Relaxed surfaces of Na3VO4 (Pnma)

Miller indices refer to the conventional cell with roughly a = 12.2 Å, b = 7.1 Å, c = 5.5 Å. A slab's termination, or an adsorbate's site, needn't be the most stable one. Unless it was free, the lattice is the bulk crystal's, which may come from another functional.

A (210) slab (36 Na, 48 O and 12 V atoms), relaxed in r2SCAN:
96
Lattice="5.5321 0 0 0 18.6709 0 0 0 27.7497" pbc="T T F"
Na 3.935 3.351 7.566
Na 4.363 12.686 7.566
O 1.684 3.031 7.689
O 1.082 12.367 7.689
Na 1.607 5.261 7.83
Na 1.16 14.596 7.83
O 3.857 5.547 8.053
O 4.441 14.883 8.053
Na 4.361 9.258 8.497
Na 3.938 18.594 8.497
O 1.767 0.4 8.707
O 0.999 9.735 8.707
O 4.935 1.872 8.851
V 1.129 1.966 8.91
O 3.363 11.208 8.851
V 1.637 11.301 8.91
O 0.585 6.083 9.579
V 4.404 6.053 9.595
O 2.181 15.419 9.579
V 3.895 15.388 9.595
O 3.837 7.641 9.948
O 4.461 16.977 9.948
Na 1.559 8.023 10.084
Na 1.207 17.358 10.084
O 1.588 2.563 10.463
O 1.178 11.899 10.463
Na 3.936 2.665 10.735
Na 4.362 12.001 10.735
O 3.883 4.948 10.801
O 4.415 14.283 10.801
Na 1.541 4.762 11.13
Na 1.225 14.098 11.13
Na 3.953 8.586 12.068
Na 4.345 17.921 12.068
Na 1.17 1.317 12.322
O 1.614 8.374 12.337
Na 1.596 10.653 12.322
O 1.152 17.709 12.337
O 4.399 1.501 12.639
O 3.899 10.836 12.639
Na 3.944 5.321 13.049
Na 4.355 14.656 13.049
O 1.666 5.702 13.249
O 1.1 15.038 13.249
V 1.096 7.295 13.567
O 4.92 7.25 13.582
V 1.67 16.63 13.567
O 3.378 16.586 13.582
V 3.862 2.041 14.183
O 2.154 2.085 14.168
O 0.612 11.421 14.168
V 4.436 11.376 14.183
O 4.432 3.633 14.501
O 3.866 12.969 14.501
Na 1.178 4.015 14.7
Na 1.589 13.35 14.7
O 1.633 7.835 15.111
O 1.133 17.17 15.111
O 4.38 0.961 15.412
Na 3.936 8.018 15.428
O 3.918 10.297 15.412
Na 4.362 17.354 15.428
Na 1.187 0.749 15.681
Na 1.579 10.085 15.681
Na 4.307 4.573 16.62
Na 3.991 13.909 16.62
O 1.117 4.388 16.948
O 1.649 13.723 16.948
Na 1.17 6.67 17.015
Na 1.596 16.005 17.015
O 4.354 6.772 17.287
O 3.944 16.107 17.287
Na 4.325 1.313 17.666
Na 3.973 10.648 17.666
O 1.071 1.694 17.801
O 1.695 11.03 17.801
V 1.637 3.282 18.155
O 3.351 3.252 18.171
V 1.129 12.618 18.155
O 4.947 12.588 18.171
V 3.895 7.37 18.84
V 4.403 16.705 18.84
O 2.169 7.463 18.899
O 0.597 16.799 18.899
O 4.533 8.935 19.043
O 3.765 18.271 19.043
Na 1.594 0.077 19.252
Na 1.172 9.412 19.252
O 1.091 3.788 19.696
O 1.675 13.124 19.696
Na 4.373 4.075 19.92
Na 3.926 13.41 19.92
O 4.45 6.304 20.061
O 3.848 15.64 20.061
Na 1.169 5.985 20.184
Na 1.597 15.32 20.184

A (100) slab (12 Na, 16 O and 4 V atoms), relaxed in r2SCAN:
32
Lattice="5.5321 0 0 0 7.0607 0 0 0 24.9278" pbc="T T F"
Na 1.117 0.041 7.544
Na 1.117 3.49 7.544
O 4.434 0.348 7.568
O 4.434 3.183 7.568
O 2.157 1.765 8.332
V 3.882 1.765 8.345
Na 4.286 5.296 8.481
O 1.169 5.296 8.843
O 4.413 1.765 9.988
Na 1.218 1.765 10.362
V 1.676 5.296 10.494
O 3.38 5.296 10.542
O 1.121 3.885 11.303
O 1.121 6.706 11.303
Na 4.366 0.027 11.413
Na 4.366 3.503 11.413
Na 1.6 3.557 13.515
Na 1.6 7.034 13.515
O 3.887 0.355 13.625
O 3.887 3.175 13.625
O 0.614 1.765 14.386
V 4.442 1.765 14.434
Na 3.984 5.296 14.566
O 1.647 5.296 14.94
O 3.935 1.765 16.085
Na 1.52 1.765 16.447
V 1.116 5.296 16.583
O 4.923 5.296 16.596
Na 3.883 3.571 17.384
O 1.668 3.878 17.36
O 1.668 6.713 17.36
Na 3.883 7.02 17.384

A (310) slab (36 Na, 48 O and 12 V atoms), relaxed in r2SCAN:
96
Lattice="5.5321 0 0 0 24.4513 0 0 0 27.1258" pbc="T T F"
Na 1.173 0.965 7.491
Na 4.372 23.522 7.628
O 4.477 1.31 7.711
O 1.097 23.205 7.76
O 2.167 2.085 9.075
V 3.891 2.09 9.118
Na 4.363 20.286 9.059
O 3.364 22.266 9.134
O 4.435 3.704 9.227
Na 1.617 16.154 9.166
O 0.996 20.792 9.201
V 1.636 22.368 9.152
Na 1.126 3.97 9.337
O 3.867 16.488 9.317
Na 3.938 14.242 9.394
O 1.69 13.959 9.582
O 4.396 1.207 10.513
O 1.157 23.225 10.574
O 0.596 17.33 10.698
V 4.415 17.297 10.722
O 3.843 18.923 10.75
Na 1.215 1.055 10.841
Na 1.568 19.33 10.824
Na 4.351 23.409 10.838
O 4.938 13.051 10.944
Na 3.939 11.075 11.007
V 1.13 13.16 10.991
Na 4.289 5.081 11.055
O 1.771 11.588 11.113
Na 1.104 7.15 11.23
O 1.184 4.926 11.351
O 4.394 7.368 11.364
O 3.901 16.448 12.125
O 1.58 14.062 12.393
Na 1.559 16.354 12.482
Na 4.347 2.02 12.629
Na 3.937 14.211 12.627
Na 3.969 20.295 12.609
Na 1.596 22.381 12.635
O 1.099 2.454 12.737
O 3.377 4.025 12.821
V 1.673 4.074 12.774
O 2.164 8.249 12.775
V 3.878 8.194 12.767
O 4.469 9.813 12.768
Na 1.204 10.255 12.863
O 1.645 20.144 12.948
O 3.893 22.624 12.944
O 1.127 4.894 14.182
O 4.411 7.373 14.178
Na 3.97 17.262 14.263
O 0.611 23.493 14.305
O 3.865 0.612 14.388
O 1.703 17.704 14.358
V 1.112 19.323 14.358
O 4.93 19.269 14.351
V 4.439 23.443 14.352
Na 1.581 1.046 14.497
Na 4.362 5.136 14.491
Na 1.203 7.223 14.517
Na 1.171 13.307 14.499
Na 4.325 11.163 14.644
O 4.346 13.455 14.732
O 1.135 11.069 15.001
O 1.628 20.149 15.762
O 3.95 22.592 15.775
Na 3.87 20.368 15.896
O 4.537 15.929 16.013
V 3.896 14.357 16.135
Na 1.173 16.442 16.119
Na 1.522 22.436 16.071
O 2.172 14.466 16.182
Na 3.981 2.011 16.285
Na 1.585 4.109 16.288
Na 4.335 8.187 16.302
O 1.076 8.595 16.376
V 1.649 10.22 16.403
O 3.362 10.187 16.428
O 1.63 1.859 16.613
O 3.923 4.292 16.551
O 4.456 13.558 17.543
Na 1.172 13.275 17.731
O 1.101 11.029 17.808
Na 3.892 23.547 17.789
O 3.762 6.725 17.925
O 1.669 23.813 17.899
V 1.125 0.976 18.008
V 4.402 5.149 17.974
O 0.598 5.251 17.992
Na 4.383 11.364 17.96
O 4.933 0.981 18.051
Na 1.597 7.232 18.066
O 1.711 1.756 19.414
O 3.863 4.312 19.365
Na 1.606 3.995 19.498
Na 3.939 2.101 19.635

A (011) slab (36 Na, 48 O and 12 V atoms), relaxed in r2SCAN:
96
Lattice="8.9698 0 0 0 12.2143 0 0 0 28.1636" pbc="T T F"
O 7.833 7.365 8.033
O 3.348 10.957 8.033
Na 4.397 0.688 8.149
Na 8.882 5.419 8.149
O 5.912 2.198 8.784
O 1.427 3.91 8.784
Na 0.862 1.724 8.855
Na 5.347 4.383 8.855
Na 0.67 8.448 8.888
Na 5.154 9.873 8.888
O 5.386 7.704 9.344
O 0.901 10.617 9.344
V 6.991 7.192 9.493
V 2.506 11.129 9.493
O 1.78 6.552 9.657
O 6.265 11.77 9.657
O 2.564 0.617 9.904
O 7.049 5.49 9.904
V 6.544 1.211 10.039
V 2.059 4.896 10.039
O 8.197 1.578 10.359
O 3.712 4.529 10.359
Na 3.546 7.772 10.681
O 7.833 8.156 10.665
O 3.348 10.165 10.665
Na 8.031 10.549 10.681
Na 3.584 2.326 11.07
Na 8.069 3.781 11.07
O 5.623 1.513 11.44
O 1.138 4.594 11.44
Na 0.958 0.922 11.775
Na 5.443 5.185 11.775
Na 0.419 6.802 11.801
Na 4.904 11.519 11.801
O 4.649 7.086 12.583
O 0.164 11.235 12.583
Na 6.612 8.183 12.665
Na 2.127 10.138 12.665
O 2.515 2.055 13.08
O 7 4.052 13.08
O 2.071 7.876 13.137
O 6.556 10.445 13.137
Na 6.265 1.96 13.486
Na 1.78 4.147 13.486
O 7.955 6.6 13.688
O 3.471 11.722 13.688
V 3.489 7.17 13.83
V 7.974 11.152 13.83
V 3.142 1.062 14.333
V 7.627 5.045 14.333
O 7.645 0.492 14.476
O 3.16 5.615 14.476
Na 0.366 8.067 14.677
Na 4.851 10.254 14.677
O 4.559 1.769 15.027
O 0.075 4.338 15.027
O 4.116 8.162 15.084
O 8.601 10.159 15.084
Na 0.019 2.076 15.499
Na 4.504 4.031 15.499
O 1.982 0.979 15.581
O 6.467 5.128 15.581
Na 6.212 0.695 16.363
Na 1.727 5.412 16.363
Na 5.673 7.029 16.389
Na 1.188 11.292 16.389
O 1.008 7.62 16.723
O 5.493 10.702 16.723
Na 3.047 8.433 17.093
Na 7.532 9.888 17.093
Na 3.085 1.665 17.483
O 7.768 2.049 17.499
O 3.283 4.058 17.499
Na 7.57 4.442 17.483
O 7.404 7.685 17.805
O 2.919 10.636 17.805
V 0.087 7.318 18.124
V 4.572 11.004 18.124
O 4.066 6.724 18.26
O 8.551 11.597 18.26
O 4.85 0.445 18.507
O 0.366 5.663 18.507
V 8.61 1.085 18.671
V 4.125 5.022 18.671
O 1.245 1.597 18.819
O 5.73 4.51 18.819
Na 5.961 2.341 19.276
Na 1.476 3.766 19.276
Na 5.769 7.831 19.309
Na 1.284 10.49 19.309
O 0.719 8.305 19.379
O 5.204 10.017 19.379
Na 2.234 6.796 20.014
Na 6.719 11.526 20.014
O 7.768 1.258 20.131
O 3.283 4.85 20.131
